Relaxed structures from a DFT study of these cases:
- an O vacancy with added N near the interface of amorphous HfO2 on amorphous In2O3
- an O vacancy near the interface of amorphous HfO2 on amorphous In2O3

They can include metastable forms and reference structures, such as a clean host or a free molecule. Learned potentials proposed many of the starting structures, and made any amorphous part.

A periodic cell (Hf40In52NO157, charge +2, net moment 1 μB), relaxed in r2SCAN:
250
Lattice="11 0 0 0 11 0 0 0 26.2338" pbc="T T T"
O 10.879 9.443 0.025
Hf 7.713 8.111 0.198
Hf 5.574 5.439 0.327
O 9.52 7.128 0.299
O 5.843 9.448 0.26
O 10.973 4.515 0.45
In 1.841 5.585 0.48
In 9.793 0.166 0.609
O 1.072 0.75 0.564
O 3.884 6.404 0.575
O 7.722 0.846 0.729
O 2.703 3.606 0.985
O 2.717 9.524 1.193
In 0.75 2.775 1.281
In 5.747 0.311 1.39
In 4.378 8.262 1.414
O 3.786 1.205 1.589
O 6.484 7.186 1.663
O 8.637 9.331 1.673
O 9.899 1.917 1.865
In 10.648 8.328 1.903
In 7.933 2.836 2.028
O 5.573 4.565 2.107
O 1.455 7.138 2.093
In 2.13 0.112 2.459
O 6.109 1.98 2.645
In 4.187 3.012 2.693
O 1.072 5.009 2.875
O 8.251 4.709 2.989
O 0.204 10.159 3.075
O 1.388 1.996 3.224
O 5.609 10.125 3.23
In 7.463 9.123 3.344
In 6.502 5.898 3.442
O 4.257 7.49 3.415
In 10.124 5.348 3.579
O 10.018 7.462 3.748
In 10.304 1.409 3.887
In 2.452 6.426 3.868
O 8.268 1.984 4.093
O 3.505 4.462 4.171
O 7.157 7.522 4.526
O 2.664 10.541 4.505
In 6.347 0.917 4.563
O 4.343 1.953 4.646
O 10.47 3.442 4.633
In 1.585 3.601 4.649
In 4.24 9.04 4.872
O 7.887 10.398 4.93
In 0.784 9.561 5.049
O 2.247 8.031 5.312
O 6.421 4.95 5.395
In 8.296 3.554 5.503
O 1.312 5.555 5.593
O 10.705 0.457 5.678
O 9.242 5.457 5.654
In 8.953 7.489 5.679
In 4.805 3.657 5.819
In 3.189 0.838 6.136
O 6.69 2.338 6.224
O 5.092 10.651 6.183
O 1.818 2.537 6.432
O 10.357 8.869 6.479
O 4.62 7.871 6.661
In 8.984 10.533 6.653
In 10.767 4.925 7.01
In 2.637 6.701 7.037
In 6.027 6.287 7.102
O 4.188 5.148 7.23
O 7.562 7.835 7.211
O 9.639 3.074 7.365
In 0.322 1.54 7.525
O 4.2 2.285 7.47
O 1.87 10.858 7.601
In 5.98 1.279 7.855
In 5.729 9.263 7.906
O 7.404 10.705 8.077
O 1.555 4.999 8.152
O 10.064 6.444 8.289
O 10.116 0.054 8.401
In 2.917 3.546 8.508
O 7.275 5.081 8.551
O 1.694 7.659 8.61
In 0.363 9.228 8.592
O 4.697 10.884 9.027
In 8.25 7.103 9.112
O 5.951 7.576 9.165
In 8.677 3.435 9.281
O 1.47 2.115 9.355
In 2.651 0.303 9.601
O 6.606 2.328 9.573
In 0.662 6.031 9.718
O 9.548 8.796 9.722
O 10.404 4.322 9.948
In 8.623 10.763 9.994
O 3.99 4.155 10.15
In 5.983 4.376 10.064
O 1.374 9.914 10.445
O 9.294 1.785 10.605
O 6.693 9.991 10.826
In 5.568 0.779 10.873
In 0.317 2.852 11.078
O 7.883 7.218 11.232
In 5.753 8.059 11.193
O 3.592 1.119 11.324
O 7.768 4.25 11.271
O 3.677 7.349 11.308
O 1.625 4.696 11.493
O 0.485 7.124 11.462
N 5.821 5.735 11.824
In 9.693 8.242 11.831
In 3.581 5.33 11.931
In 2.032 8.55 11.875
O 9.041 10.266 12.059
In 8.267 2.564 12.407
O 6.718 1.176 12.506
O 0.949 1.599 12.733
O 10.192 3.698 12.848
In 7.792 5.753 12.874
In 3.041 2.217 13.031
In 0.257 5.488 12.977
O 4.462 3.707 13.082
O 5.863 8.685 13.199
O 0.223 9.025 13.291
In 7.227 10.268 13.265
O 9.538 6.784 13.424
In 10.486 10.964 13.358
O 3.148 9.059 13.542
O 9.276 1.574 14
O 7.241 3.56 14.131
O 1.595 3.953 14.197
O 4.007 6.073 14.152
O 3.669 1.016 14.588
Hf 0.13 2.655 14.601
O 6.727 6.058 14.632
Hf 4.557 8.097 14.734
O 8.788 9.334 14.68
Hf 5.401 4.354 14.815
O 0.801 6.449 14.758
In 2.271 10.429 14.817
O 0.525 0.55 15.128
O 6.919 0.376 15.15
Hf 10.469 8.047 15.152
Hf 2.449 5.522 15.534
Hf 7.957 2.239 15.598
O 9.699 3.667 15.63
O 1.225 8.844 15.725
O 3.6 3.861 15.908
O 6.204 8.455 15.855
O 3.894 9.764 16.062
Hf 4.946 0.633 16.191
O 5.92 2.636 16.218
O 9.243 6.559 16.278
O 3.366 7.197 16.324
Hf 7.159 6.857 16.489
Hf 8.105 10.104 16.498
O 9.155 0.867 16.578
O 0.903 2.457 16.589
O 5.697 5.371 16.727
O 10.077 9.411 16.911
Hf 9.416 4.755 17.286
Hf 0.107 0.764 17.397
O 1.764 5.069 17.375
Hf 2.287 8.526 17.398
O 8.055 3.251 17.454
O 6.268 10.739 17.481
O 3.681 1.179 17.617
Hf 2.583 3.125 17.645
O 7.868 8.389 17.774
O 1.551 10.42 17.87
Hf 6.257 3.995 18.006
O 0.675 7.494 18.138
O 7.668 5.62 18.257
O 4.413 3.447 18.549
O 10.627 4.452 18.787
Hf 9.926 8.621 18.813
O 8.495 10.396 18.815
O 1.515 1.677 18.939
O 10.102 1.545 19.041
Hf 6.586 9.674 19.122
O 3.195 9.039 19.2
Hf 2.943 0.152 19.368
Hf 1.225 5.825 19.377
O 5.861 7.829 19.374
O 2.144 3.89 19.639
O 3.165 6.264 19.586
O 9.082 7.181 19.911
O 4.979 10.716 19.907
Hf 0.253 2.919 20.128
O 6.152 4.454 20.089
Hf 7.165 6.39 20.223
O 10.512 9.879 20.258
Hf 8.959 0.584 20.431
Hf 4.103 3.66 20.521
Hf 4.048 7.668 20.516
O 7.221 1.775 20.6
O 0.537 7.399 20.67
O 3.685 1.693 20.78
O 7.2 10.211 21.061
O 0.299 4.891 21.194
O 1.949 10.728 21.203
O 9.6 2.467 21.345
O 8.449 5.114 21.296
Hf 5.636 0.759 21.533
O 5.497 6.637 21.52
Hf 0.864 9.08 21.739
Hf 7.471 3.467 21.83
Hf 9.921 6.508 21.84
O 1.107 2.445 21.993
O 3.211 4.696 22
O 7.823 7.563 22.008
O 2.812 8.046 22.062
O 5.39 2.833 22.154
O 9.338 0.093 22.379
O 10.035 8.495 22.656
O 4.273 10.9 22.733
Hf 2.48 1.027 22.817
Hf 8.065 9.527 22.882
Hf 1.332 4.41 23.016
O 6.484 4.75 23.214
O 0.669 6.423 23.23
Hf 10.252 1.75 23.28
Hf 6.5 6.769 23.382
O 6.802 0.289 23.52
O 8.236 2.757 23.518
Hf 4.468 4.35 23.612
O 6.181 8.797 23.655
O 0.823 0.55 23.806
O 3.023 2.771 23.82
O 1.178 8.988 23.842
O 9.23 6.243 23.916
O 10.79 3.61 24.032
O 4.577 6.388 23.99
Hf 2.647 7.272 24.008
O 2.505 5.181 24.531
Hf 5.042 10.27 24.528
Hf 10.488 7.822 24.694
O 8.603 8.984 24.81
O 3.142 0.361 24.888
O 3.55 8.857 24.95
O 9.376 1.093 25.021
Hf 7.444 1.732 25.083
In 9.403 4.684 25.317
O 6.895 6.522 25.435
O 4.984 3.843 25.519
O 5.494 1.093 25.577
O 1.299 7.328 25.638
Hf 1.803 10.009 25.578
In 3.576 2.184 25.863
O 7.835 3.563 26.186

A periodic cell (Hf40In52NO157, charge +3), relaxed in r2SCAN:
250
Lattice="11 0 0 0 11 0 0 0 26.2338" pbc="T T T"
O 10.888 9.515 0.019
Hf 7.721 8.174 0.225
Hf 5.547 5.506 0.303
O 9.525 7.19 0.295
O 5.837 9.498 0.264
O 10.963 4.598 0.43
O 3.866 6.481 0.535
In 9.83 0.252 0.64
O 1.062 0.857 0.573
In 1.786 5.716 0.595
O 7.724 0.898 0.753
O 2.706 3.707 1.002
O 2.788 9.695 1.128
In 5.716 0.366 1.391
In 0.752 2.921 1.397
In 4.317 8.317 1.413
O 3.772 1.3 1.596
O 6.486 7.249 1.669
O 8.655 9.371 1.689
O 9.9 2.013 1.898
In 10.707 8.353 1.899
In 7.912 2.857 2.018
O 5.555 4.634 2.083
O 1.49 7.273 2.098
In 2.116 0.173 2.45
O 6.082 2.039 2.659
In 4.178 3.094 2.698
O 0.98 4.781 2.918
O 0.181 10.214 3.074
O 8.178 4.675 3.156
O 5.591 10.17 3.236
O 1.352 1.972 3.299
In 7.453 9.167 3.335
In 6.373 6.001 3.443
O 4.261 7.477 3.409
In 10.11 5.373 3.586
In 2.341 6.45 3.791
O 10.002 7.486 3.762
In 10.288 1.444 3.919
O 8.244 1.939 4.077
O 3.482 4.529 4.192
O 2.657 10.556 4.502
In 6.314 0.946 4.56
O 7.112 7.583 4.552
O 4.31 2.008 4.659
In 1.559 3.612 4.65
O 10.403 3.461 4.816
In 4.207 9.055 4.832
In 0.767 9.573 5.015
O 7.841 10.393 4.97
In 8.184 3.654 5.311
O 2.221 8.045 5.302
O 6.303 5.042 5.388
O 1.283 5.588 5.595
O 10.714 0.478 5.706
O 9.144 5.516 5.672
In 8.925 7.55 5.668
In 4.729 3.717 5.846
In 3.169 0.875 6.117
O 6.655 2.447 6.191
O 5.076 10.715 6.17
O 1.82 2.572 6.454
O 10.347 8.905 6.495
O 4.59 7.937 6.649
In 8.991 10.597 6.643
In 10.712 4.874 6.908
In 5.993 6.38 7.029
In 2.571 6.707 7.008
O 7.522 7.916 7.242
O 4.16 5.205 7.352
In 0.312 1.589 7.533
O 4.175 2.34 7.502
O 9.656 3.071 7.49
O 1.88 10.886 7.613
In 5.996 1.389 7.841
In 5.728 9.382 7.809
O 7.423 10.821 8.055
O 1.446 4.946 8.174
O 10.03 6.432 8.215
O 10.153 0.071 8.427
In 0.372 9.241 8.545
In 2.878 3.575 8.55
O 7.204 5.234 8.601
O 1.668 7.635 8.634
O 4.744 10.989 9.039
In 8.277 7.132 9.079
In 8.568 3.524 9.242
O 5.874 7.733 9.176
O 1.427 2.14 9.406
O 6.564 2.552 9.538
In 2.673 0.33 9.568
In 0.538 6.026 9.684
O 9.535 8.808 9.731
In 8.707 10.878 9.977
In 5.829 4.658 10.055
O 10.114 4.495 10.192
O 3.948 3.987 10.318
O 1.396 9.915 10.399
O 9.193 1.915 10.64
O 6.806 10.347 10.791
In 5.581 1.067 10.859
O 3.469 6.896 10.943
N 4.718 6.796 10.954
In 0.184 2.872 11.061
In 6.087 8.475 11.148
O 7.826 7.25 11.258
O 3.588 1.003 11.352
O 1.429 4.671 11.413
O 7.298 4.444 11.532
O 0.451 7.137 11.461
In 9.66 8.295 11.83
In 1.885 8.62 11.896
O 9.064 10.323 12.057
In 3.308 4.867 12.161
In 8.205 2.753 12.453
O 6.656 1.379 12.58
O 0.883 1.616 12.727
O 10.111 3.733 12.911
In 0.135 5.522 12.953
In 7.705 5.868 12.988
In 2.994 1.987 13.063
O 4.478 3.462 13.165
O 5.903 8.923 13.167
O 0.243 9.039 13.306
In 7.266 10.501 13.304
O 9.463 6.867 13.436
O 3.195 8.885 13.433
In 10.393 10.937 13.514
O 3.801 5.991 13.913
O 9.231 1.623 14.017
O 1.605 3.961 14.105
O 7.304 3.751 14.297
O 6.288 6.265 14.452
O 3.678 0.864 14.603
Hf 0.141 2.659 14.591
Hf 4.694 7.978 14.636
O 8.884 9.476 14.658
O 0.691 6.39 14.776
In 2.297 10.282 14.779
Hf 5.351 4.273 14.862
O 0.596 0.537 15.13
O 6.949 0.411 15.207
Hf 10.448 8.047 15.191
Hf 2.385 5.516 15.506
Hf 7.986 2.249 15.656
O 9.739 3.646 15.691
O 1.251 8.771 15.72
O 6.302 8.509 15.765
O 3.579 3.872 15.895
O 3.923 9.669 16.047
Hf 4.955 0.568 16.226
O 5.917 2.615 16.223
O 9.12 6.522 16.184
O 3.446 7.134 16.2
Hf 7.142 6.898 16.54
Hf 8.128 10.093 16.543
O 9.214 0.848 16.589
O 0.961 2.47 16.552
O 5.773 5.327 16.682
O 10.042 9.25 16.917
Hf 9.395 4.759 17.308
Hf 0.176 0.804 17.414
O 1.773 5.071 17.36
Hf 2.392 8.502 17.372
O 8.073 3.227 17.514
O 6.287 10.724 17.508
O 3.695 1.159 17.616
Hf 2.599 3.135 17.665
O 7.792 8.37 17.78
O 1.547 10.375 17.863
Hf 6.282 3.992 18.044
O 0.744 7.48 18.092
O 7.666 5.631 18.277
O 4.43 3.457 18.54
O 10.637 4.477 18.769
O 8.541 10.364 18.807
O 1.536 1.684 18.92
Hf 10.053 8.617 18.902
O 10.127 1.571 19.035
O 3.233 9.048 19.173
Hf 6.612 9.665 19.16
Hf 2.964 0.145 19.391
Hf 1.242 5.844 19.366
O 5.848 7.834 19.377
O 3.174 6.307 19.54
O 2.158 3.905 19.625
O 9.06 7.237 19.909
O 4.994 10.708 19.929
Hf 0.262 2.947 20.139
O 6.147 4.48 20.096
Hf 7.157 6.416 20.262
O 10.555 9.955 20.286
Hf 8.975 0.61 20.426
Hf 4.121 3.665 20.53
Hf 4.049 7.681 20.532
O 7.23 1.806 20.585
O 0.488 7.484 20.587
O 3.698 1.703 20.767
O 7.232 10.243 21.058
O 0.317 4.939 21.164
O 1.975 10.745 21.206
O 9.608 2.498 21.339
O 8.466 5.137 21.286
O 5.493 6.673 21.535
Hf 5.659 0.78 21.551
Hf 7.481 3.492 21.838
Hf 0.883 9.113 21.767
Hf 9.919 6.546 21.85
O 1.122 2.479 21.976
O 3.228 4.734 21.965
O 7.821 7.588 22.01
O 5.398 2.854 22.15
O 2.788 8.061 22.052
O 9.338 0.139 22.378
O 10.029 8.538 22.648
O 4.276 10.938 22.733
Hf 2.499 1.076 22.824
Hf 8.071 9.57 22.895
Hf 1.345 4.458 23.012
O 6.487 4.796 23.193
O 0.672 6.478 23.18
Hf 10.253 1.787 23.293
Hf 6.515 6.814 23.415
O 6.802 0.336 23.506
O 8.24 2.794 23.523
Hf 4.463 4.407 23.609
O 6.18 8.846 23.643
O 0.834 0.593 23.806
O 3.013 2.834 23.806
O 1.175 9.039 23.843
O 9.229 6.29 23.908
O 10.788 3.661 24
O 4.595 6.436 24.013
Hf 2.641 7.314 24.032
O 2.516 5.236 24.495
Hf 5.041 10.313 24.542
Hf 10.48 7.884 24.703
O 8.595 9.03 24.812
O 3.15 0.447 24.87
O 3.538 8.925 24.931
O 9.374 1.125 25.025
Hf 7.445 1.775 25.099
In 9.408 4.729 25.306
O 6.912 6.569 25.45
O 4.984 3.891 25.507
O 5.496 1.142 25.581
O 1.276 7.358 25.611
Hf 1.795 10.111 25.566
In 3.548 2.264 25.876
O 7.845 3.603 26.187

A periodic cell (Hf40In52NO157, charge +4, net moment 1 μB), relaxed in r2SCAN:
250
Lattice="11 0 0 0 11 0 0 0 26.2338" pbc="T T T"
O 10.887 9.445 0.018
Hf 7.727 8.114 0.193
Hf 5.617 5.415 0.324
O 9.534 7.126 0.295
O 5.861 9.442 0.261
O 10.989 4.516 0.454
In 1.864 5.573 0.452
In 9.803 0.172 0.614
O 1.079 0.743 0.575
O 3.918 6.375 0.571
O 7.729 0.863 0.735
O 2.716 3.598 0.987
O 2.724 9.507 1.201
In 0.761 2.773 1.285
In 5.754 0.304 1.387
In 4.388 8.246 1.381
O 3.793 1.194 1.585
O 6.523 7.174 1.665
O 8.651 9.338 1.664
O 9.913 1.922 1.881
In 10.659 8.317 1.887
In 7.939 2.817 2.037
O 5.607 4.54 2.104
O 1.452 7.095 2.083
In 2.14 0.096 2.466
O 6.118 1.962 2.664
In 4.207 2.996 2.686
O 1.069 4.966 2.897
O 8.232 4.642 3.15
O 0.217 10.128 3.074
O 1.385 1.973 3.237
O 5.608 10.116 3.234
In 7.46 9.11 3.315
In 6.445 5.91 3.449
O 4.29 7.455 3.395
In 10.139 5.339 3.601
O 9.999 7.446 3.731
In 2.478 6.396 3.838
In 10.32 1.397 3.906
O 8.288 1.928 4.1
O 3.529 4.451 4.16
O 7.109 7.534 4.53
O 2.665 10.51 4.516
In 6.356 0.888 4.563
O 4.331 1.934 4.647
In 1.617 3.572 4.634
O 10.485 3.44 4.712
In 4.258 9.019 4.848
O 7.883 10.341 4.944
In 0.779 9.509 5.036
O 2.26 7.997 5.281
In 8.255 3.593 5.401
O 6.395 4.96 5.401
O 1.344 5.526 5.596
In 8.907 7.497 5.63
O 10.719 0.41 5.688
O 9.256 5.473 5.713
In 4.807 3.632 5.817
In 3.186 0.814 6.129
O 6.692 2.349 6.204
O 5.101 10.636 6.186
O 1.817 2.529 6.447
O 10.357 8.804 6.499
In 8.994 10.495 6.649
O 4.616 7.85 6.655
In 10.81 4.811 6.946
In 2.638 6.676 7
In 6.011 6.263 7.104
O 4.168 5.117 7.24
O 7.581 7.772 7.24
O 9.662 3.036 7.416
In 0.312 1.518 7.523
O 4.202 2.249 7.471
O 1.867 10.849 7.627
In 5.991 1.251 7.818
In 5.719 9.245 7.897
O 7.41 10.677 8.075
O 1.523 4.955 8.17
O 10.113 0.027 8.411
In 2.918 3.521 8.48
O 10.005 6.145 8.491
O 7.223 5.071 8.575
O 1.631 7.621 8.553
In 0.383 9.254 8.6
O 4.704 10.859 9.019
In 8.623 3.43 9.248
In 8.171 7.074 9.166
O 5.917 7.575 9.184
O 1.44 2.121 9.369
O 6.609 2.305 9.546
In 2.655 0.297 9.598
O 9.545 8.729 9.69
In 0.804 6.034 9.771
O 10.263 4.491 10.019
In 8.628 10.736 9.973
In 5.933 4.336 10.072
O 3.943 4.122 10.165
O 1.372 9.909 10.458
O 9.327 1.824 10.583
In 5.595 0.746 10.833
O 6.714 9.962 10.838
In 0.298 2.873 11.046
In 5.707 8.059 11.21
O 3.62 1.063 11.305
O 7.711 4.232 11.268
O 7.84 7.226 11.271
O 1.59 4.701 11.45
O 3.619 7.352 11.351
O 0.474 7.134 11.481
N 5.779 5.73 11.824
In 9.668 8.236 11.812
In 3.556 5.322 11.944
In 1.988 8.572 11.935
O 9.053 10.282 12.035
In 8.255 2.557 12.389
O 6.708 1.174 12.487
O 0.986 1.639 12.72
O 10.182 3.7 12.783
In 7.752 5.722 12.875
In 3.095 2.156 12.983
In 0.237 5.497 12.972
O 4.423 3.712 13.092
O 5.779 8.733 13.204
In 7.215 10.265 13.246
In 10.533 0.003 13.287
O 0.161 9.029 13.296
O 9.504 6.759 13.412
O 3.039 9.066 13.638
O 9.292 1.582 13.974
O 7.232 3.576 14.12
O 1.519 4.052 14.2
O 3.995 6.077 14.175
O 3.71 1.023 14.587
Hf 0.128 2.673 14.589
O 6.706 6.073 14.632
O 0.812 6.553 14.709
Hf 4.514 8.096 14.74
O 8.679 9.269 14.673
Hf 5.375 4.369 14.829
In 2.271 10.5 14.9
O 6.936 0.392 15.141
O 0.52 0.569 15.107
Hf 10.335 7.982 15.093
Hf 2.404 5.538 15.53
Hf 7.959 2.26 15.577
O 9.694 3.677 15.608
O 1.08 8.879 15.8
O 3.575 3.885 15.901
O 6.099 8.432 15.909
O 3.836 9.786 16.129
Hf 4.959 0.659 16.211
O 5.916 2.647 16.21
O 9.225 6.536 16.241
O 3.258 7.255 16.295
Hf 7.13 6.869 16.487
Hf 8.114 10.147 16.481
O 9.189 0.878 16.556
O 0.919 2.483 16.567
O 5.676 5.379 16.735
O 10.133 9.342 16.834
Hf 9.412 4.755 17.287
Hf 0.123 0.833 17.418
O 8.057 3.251 17.439
O 1.735 5.089 17.367
Hf 2.329 8.556 17.498
O 6.301 10.759 17.468
O 3.685 1.208 17.617
Hf 2.59 3.165 17.654
O 7.913 8.417 17.713
O 1.542 10.441 17.857
Hf 6.265 4.006 18.013
O 7.674 5.633 18.243
O 0.696 7.53 18.169
O 4.42 3.467 18.547
O 10.624 4.475 18.789
Hf 9.962 8.626 18.835
O 8.551 10.401 18.78
O 1.524 1.712 18.933
O 10.107 1.586 19.04
Hf 6.621 9.692 19.117
O 3.227 9.095 19.229
Hf 2.97 0.2 19.39
Hf 1.226 5.846 19.389
O 5.893 7.853 19.356
O 3.155 6.358 19.521
O 2.163 3.929 19.64
O 9.082 7.215 19.898
O 5.02 10.747 19.892
Hf 0.26 2.951 20.146
O 6.166 4.463 20.084
Hf 7.178 6.398 20.229
O 10.531 9.901 20.262
Hf 8.979 0.597 20.433
Hf 4.128 3.664 20.528
Hf 4.075 7.687 20.528
O 7.243 1.788 20.597
O 0.529 7.42 20.677
O 3.697 1.704 20.777
O 7.244 10.222 21.04
O 0.312 4.907 21.195
O 1.959 10.749 21.198
O 8.471 5.123 21.278
O 9.613 2.479 21.354
Hf 5.668 0.77 21.544
O 5.512 6.65 21.504
Hf 7.496 3.478 21.832
Hf 0.879 9.1 21.751
Hf 9.929 6.522 21.855
O 1.126 2.462 21.99
O 3.233 4.717 21.986
O 7.84 7.564 22.007
O 5.409 2.838 22.149
O 2.821 8.059 22.053
O 9.352 0.108 22.379
O 10.048 8.51 22.661
O 4.284 10.909 22.724
Hf 2.49 1.037 22.824
Hf 8.086 9.537 22.882
Hf 1.349 4.418 23.017
O 6.495 4.767 23.195
O 0.684 6.434 23.231
Hf 10.262 1.761 23.292
Hf 6.513 6.783 23.386
O 6.814 0.308 23.503
O 8.249 2.784 23.533
Hf 4.484 4.362 23.608
O 6.193 8.814 23.635
O 0.831 0.561 23.803
O 3.037 2.784 23.813
O 1.198 8.999 23.844
O 9.247 6.249 23.916
O 10.81 3.621 24.034
O 4.588 6.402 23.969
Hf 2.662 7.283 24.005
O 2.527 5.19 24.526
Hf 5.051 10.276 24.519
Hf 10.506 7.83 24.696
O 8.612 8.987 24.805
O 3.149 0.364 24.883
O 9.379 1.106 25.029
O 3.57 8.86 24.959
Hf 7.449 1.75 25.088
In 9.419 4.69 25.32
O 6.907 6.529 25.428
O 5.008 3.835 25.506
O 5.505 1.089 25.574
O 1.321 7.337 25.639
Hf 1.816 10.009 25.589
In 3.589 2.185 25.857
O 7.836 3.591 26.211

A periodic cell (Hf40In52NO157, charge +2, net moment 1 μB), relaxed in r2SCAN:
250
Lattice="11 0 0 0 11 0 0 0 26.2338" pbc="T T T"
O 10.868 9.502 0.005
Hf 7.711 8.162 0.191
Hf 5.654 5.431 0.313
O 9.517 7.169 0.262
O 5.829 9.481 0.273
O 10.971 4.572 0.392
In 1.821 5.667 0.46
O 3.94 6.392 0.504
In 9.805 0.241 0.637
O 1.032 0.818 0.599
O 7.691 0.918 0.75
O 2.68 3.663 0.992
O 2.764 9.633 1.149
In 4.311 8.253 1.341
In 5.69 0.34 1.402
In 0.713 2.9 1.422
O 3.735 1.252 1.596
O 6.524 7.18 1.629
O 8.653 9.379 1.645
O 9.869 1.98 1.936
In 10.712 8.297 1.86
In 7.88 2.84 2.026
O 1.468 7.143 2.034
O 5.574 4.581 2.105
In 2.089 0.121 2.47
O 6.054 1.999 2.675
In 4.163 3.049 2.666
O 0.903 4.644 2.909
O 0.178 10.126 3.078
O 8.156 4.653 3.168
O 1.29 1.885 3.333
In 7.478 9.176 3.301
O 5.592 10.148 3.251
O 4.283 7.421 3.362
In 6.283 6.021 3.455
In 10.097 5.343 3.588
In 2.348 6.363 3.714
O 9.967 7.455 3.711
In 10.23 1.393 3.978
O 8.199 1.926 4.083
O 3.45 4.476 4.116
O 7.068 7.608 4.502
O 2.638 10.497 4.534
In 6.294 0.897 4.585
O 4.255 1.962 4.644
In 1.55 3.534 4.633
In 4.228 8.998 4.822
O 10.368 3.375 4.922
In 0.74 9.486 5.016
O 7.88 10.377 4.95
O 2.228 7.971 5.2
In 8.083 3.678 5.258
O 6.288 5.051 5.404
O 1.218 5.535 5.494
O 9.161 5.483 5.637
In 8.858 7.498 5.609
O 10.659 0.389 5.762
In 4.734 3.664 5.783
In 3.147 0.831 6.129
O 6.61 2.418 6.193
O 5.07 10.681 6.179
O 1.77 2.54 6.475
O 10.34 8.781 6.499
O 4.581 7.901 6.657
In 8.956 10.441 6.689
In 10.71 4.687 6.812
In 2.507 6.655 6.891
O 4.013 5.159 7.098
In 5.882 6.283 7.197
O 7.563 7.862 7.223
O 4.146 2.292 7.495
In 0.259 1.49 7.581
O 1.825 10.865 7.637
O 9.751 2.988 7.699
In 5.949 1.344 7.865
In 5.705 9.313 7.861
O 1.347 5.004 8.137
O 7.387 10.793 8.052
In 2.799 3.604 8.395
O 9.656 5.793 8.393
O 1.606 7.643 8.454
O 10.054 10.904 8.547
In 0.455 9.31 8.589
O 7.043 5.085 8.655
O 4.675 10.864 9.039
In 8.11 7.063 9.116
O 5.95 7.663 9.164
O 1.451 2.109 9.353
In 8.966 3.956 9.406
In 2.682 0.34 9.605
In 0.41 6.269 9.557
O 6.482 2.17 9.712
O 3.992 4.54 9.82
O 9.996 8.092 9.783
In 8.497 0.142 10.001
In 5.936 4.147 10.185
O 1.47 9.869 10.426
O 9.346 2.009 10.577
O 10.614 4.624 10.608
O 6.783 10.074 10.709
In 5.494 0.716 10.965
In 0.378 2.712 11.113
In 5.852 8.239 11.198
O 7.759 4.302 11.264
O 7.735 7.185 11.317
O 3.55 1.144 11.361
O 3.933 7.52 11.374
In 3.353 5.557 11.525
O 1.369 6.63 11.476
O 2.07 3.924 11.832
In 9.584 8.259 11.8
In 2.128 8.572 11.897
O 9.08 10.305 11.955
In 8.333 2.6 12.431
O 6.804 1.196 12.476
N 5.243 4.547 12.49
O 0.867 1.451 12.79
In 0.397 5.269 12.817
In 7.907 5.65 12.916
In 2.892 2.334 13.018
O 10.203 3.602 12.98
O 4.795 3.408 13.094
O 0.214 8.902 13.091
O 9.698 6.695 13.214
O 5.877 8.921 13.201
In 7.332 10.378 13.373
In 10.471 10.867 13.443
O 3.136 9.12 13.594
O 9.225 1.51 14.032
O 7.386 3.744 14.14
O 4.062 6.098 14.178
O 1.571 3.887 14.347
O 6.783 6.298 14.503
O 3.655 1.147 14.577
O 0.905 6.408 14.56
Hf 0.103 2.588 14.681
Hf 4.601 8.171 14.729
O 8.953 9.406 14.712
Hf 5.478 4.565 14.768
In 2.303 10.528 14.871
Hf 10.582 7.881 14.951
O 6.96 0.45 15.191
O 0.499 0.513 15.186
Hf 2.499 5.536 15.508
Hf 7.971 2.332 15.624
O 9.712 3.682 15.678
O 1.146 8.851 15.663
O 3.685 3.942 15.864
O 6.232 8.544 15.863
O 3.943 9.845 16.029
Hf 4.978 0.738 16.172
O 5.971 2.723 16.204
O 9.324 6.59 16.154
O 3.364 7.284 16.283
Hf 7.259 6.987 16.44
O 9.163 1.026 16.624
O 0.922 2.446 16.626
O 5.806 5.493 16.634
Hf 8.203 10.235 16.581
O 10.195 9.79 17.167
Hf 9.432 4.81 17.293
O 1.785 5.117 17.345
Hf 2.272 8.578 17.361
Hf 0.103 0.745 17.477
O 8.063 3.332 17.503
O 6.287 10.806 17.478
O 3.743 1.28 17.622
Hf 2.589 3.154 17.628
O 8.024 8.465 17.71
O 1.713 10.51 17.753
Hf 6.266 4.107 17.97
O 0.675 7.537 18.095
O 7.708 5.734 18.212
O 4.418 3.587 18.507
O 10.643 4.509 18.776
Hf 10.008 8.69 18.874
O 8.43 10.492 18.876
O 1.523 1.688 18.972
O 10.099 1.607 19.085
Hf 6.565 9.752 19.133
O 3.188 9.067 19.161
O 5.887 7.883 19.308
Hf 2.968 0.2 19.353
Hf 1.24 5.87 19.354
O 2.143 3.925 19.604
O 3.179 6.295 19.576
O 9.059 7.274 19.927
O 4.97 10.751 19.92
Hf 0.258 2.97 20.136
O 6.178 4.527 20.052
Hf 7.175 6.462 20.211
O 10.55 9.996 20.267
Hf 8.928 0.678 20.463
Hf 4.118 3.735 20.492
Hf 4.054 7.723 20.48
O 7.206 1.856 20.617
O 0.508 7.5 20.594
O 3.724 1.766 20.733
O 7.16 10.287 21.092
O 0.317 4.968 21.162
O 1.983 10.787 21.195
O 8.457 5.185 21.286
O 9.585 2.558 21.37
Hf 5.622 0.838 21.543
O 5.503 6.713 21.474
Hf 0.886 9.146 21.731
Hf 7.473 3.547 21.841
Hf 9.919 6.582 21.828
O 1.108 2.508 21.98
O 3.204 4.744 21.968
O 7.811 7.636 22.013
O 2.812 8.111 22.014
O 5.383 2.919 22.147
O 9.312 0.173 22.399
O 10.034 8.573 22.632
O 4.264 10.986 22.743
Hf 2.457 1.092 22.825
Hf 8.052 9.597 22.887
Hf 1.328 4.48 22.997
O 6.472 4.836 23.194
O 0.694 6.516 23.165
Hf 10.225 1.831 23.307
Hf 6.466 6.854 23.364
O 8.205 2.843 23.548
O 6.788 0.375 23.55
Hf 4.452 4.415 23.595
O 6.164 8.88 23.651
O 0.797 0.634 23.809
O 3.002 2.84 23.808
O 1.189 9.079 23.811
O 9.265 6.312 23.892
O 4.546 6.464 23.911
O 10.766 3.703 23.989
Hf 2.636 7.342 23.975
O 2.496 5.252 24.505
Hf 5.022 10.338 24.538
Hf 10.484 7.904 24.668
O 8.595 9.045 24.799
O 3.112 0.431 24.877
O 3.545 8.916 24.939
O 9.35 1.187 25.055
Hf 7.406 1.798 25.099
In 9.386 4.765 25.312
O 6.896 6.583 25.392
O 4.979 3.876 25.487
O 5.459 1.144 25.605
O 1.294 7.408 25.59
Hf 1.787 10.075 25.586
In 3.522 2.249 25.866
O 7.77 3.685 26.217
